Relaxed crystal structures

Ti3NiSi3 (C2/m), relaxed in r2SCAN:
{"group": "C2/m", "cell": {"a": 9.362, "b": 3.668, "c": 12.231, "beta": 109.61}, "sites": [["Ti", "4i", 0.0172, 0, 0.3772], ["Ti", "4i", 0.1039, 0, 0.9198], ["Ti", "4i", 0.2437, 0, 0.2263], ["Ni", "4i", 0.2656, 0, 0.6039], ["Si", "4i", 0.3665, 0, 0.4547], ["Si", "4i", 0.3805, 0, 0.9245], ["Si", "4i", 0.4736, 0, 0.7661]]}

Ti2NiAg2 (I4/mmm), relaxed in r2SCAN:
{"group": "I4/mmm", "cell": {"a": 2.818, "c": 19.696}, "sites": [["Ni", "2a", 0, 0, 0], ["Ti", "4e", 0, 0, 0.4142], ["Ag", "4e", 0, 0, 0.1951]]}

Ti4NiAg2 (I4/mmm), relaxed in r2SCAN:
{"group": "I4/mmm", "cell": {"a": 2.935, "c": 26.063}, "sites": [["Ni", "2a", 0, 0, 0], ["Ti", "4e", 0, 0, 0.4399], ["Ti", "4e", 0, 0, 0.1317], ["Ag", "4e", 0, 0, 0.2893]]}

Ti4NiAg4 (I4/mmm), relaxed in r2SCAN:
{"group": "I4/mmm", "cell": {"a": 2.967, "c": 33.343}, "sites": [["Ni", "2a", 0, 0, 0], ["Ti", "4e", 0, 0, 0.4537], ["Ti", "4e", 0, 0, 0.1014], ["Ag", "4e", 0, 0, 0.3393], ["Ag", "4e", 0, 0, 0.2204]]}

Ti4NiAg5 (P4/mmm), relaxed in r2SCAN:
{"group": "P4/mmm", "cell": {"a": 2.929, "c": 19.135}, "sites": [["Ni", "1a", 0, 0, 0], ["Ti", "2h", 0.5, 0.5, 0.0826], ["Ti", "2g", 0, 0, 0.1807], ["Ag", "2h", 0.5, 0.5, 0.288], ["Ag", "2g", 0, 0, 0.3944], ["Ag", "1d", 0.5, 0.5, 0.5]]}

Ti4NiCd4 (I4/mmm), relaxed in r2SCAN:
{"group": "I4/mmm", "cell": {"a": 2.96, "c": 36.756}, "sites": [["Ni", "2a", 0, 0, 0], ["Ti", "4e", 0, 0, 0.458], ["Ti", "4e", 0, 0, 0.0931], ["Cd", "4e", 0, 0, 0.3457], ["Cd", "4e", 0, 0, 0.2181]]}

Ti4NiHg4 (I4/mmm), relaxed in r2SCAN:
{"group": "I4/mmm", "cell": {"a": 2.991, "c": 37.836}, "sites": [["Ni", "2a", 0, 0, 0], ["Ti", "4e", 0, 0, 0.4597], ["Ti", "4e", 0, 0, 0.0888], ["Hg", "4e", 0, 0, 0.3548], ["Hg", "4e", 0, 0, 0.2149]]}

Ti4NiCd2 (I4/mmm), relaxed in r2SCAN:
{"group": "I4/mmm", "cell": {"a": 2.922, "c": 27.901}, "sites": [["Ni", "2a", 0, 0, 0], ["Ti", "4e", 0, 0, 0.4433], ["Ti", "4e", 0, 0, 0.1254], ["Cd", "4e", 0, 0, 0.2926]]}

Ti5Ni2Cd2 (I4/mmm), relaxed in r2SCAN:
{"group": "I4/mmm", "cell": {"a": 2.901, "c": 34.605}, "sites": [["Ti", "2a", 0, 0, 0], ["Ni", "4e", 0, 0, 0.4512], ["Ti", "4e", 0, 0, 0.0927], ["Ti", "4e", 0, 0, 0.3514], ["Cd", "4e", 0, 0, 0.2153]]}

Ti6NiCd2 (I4/mmm), relaxed in r2SCAN:
{"group": "I4/mmm", "cell": {"a": 2.923, "c": 35.837}, "sites": [["Ni", "2a", 0, 0, 0], ["Ti", "4e", 0, 0, 0.4564], ["Ti", "4e", 0, 0, 0.0976], ["Ti", "4e", 0, 0, 0.3464], ["Cd", "4e", 0, 0, 0.2169]]}

Ti5NiCd2 (P4mm), relaxed in r2SCAN:
{"group": "P4mm", "cell": {"a": 2.923, "c": 15.921}, "sites": [["Ni", "1a", 0, 0, 0], ["Ti", "1b", 0.5, 0.5, 0.0972], ["Ti", "1a", 0, 0, 0.2173], ["Cd", "1b", 0.5, 0.5, 0.3609], ["Cd", "1a", 0, 0, 0.5095], ["Ti", "1b", 0.5, 0.5, 0.6518], ["Ti", "1a", 0, 0, 0.7779], ["Ti", "1b", 0.5, 0.5, 0.8997]]}

Ti4NiCd4 (I4/mmm), relaxed in r2SCAN:
{"group": "I4/mmm", "cell": {"a": 2.874, "c": 38.675}, "sites": [["Ni", "2a", 0, 0, 0], ["Ti", "4e", 0, 0, 0.4578], ["Cd", "4e", 0, 0, 0.1013], ["Cd", "4e", 0, 0, 0.3363], ["Ti", "4e", 0, 0, 0.2236]]}

Ti4NiCd4 (I4/mmm), relaxed in r2SCAN:
{"group": "I4/mmm", "cell": {"a": 8.941, "c": 4.027}, "sites": [["Ni", "2a", 0, 0, 0], ["Ti", "8h", 0.3444, 0.3444, 0], ["Cd", "8i", 0.3266, 0, 0]]}
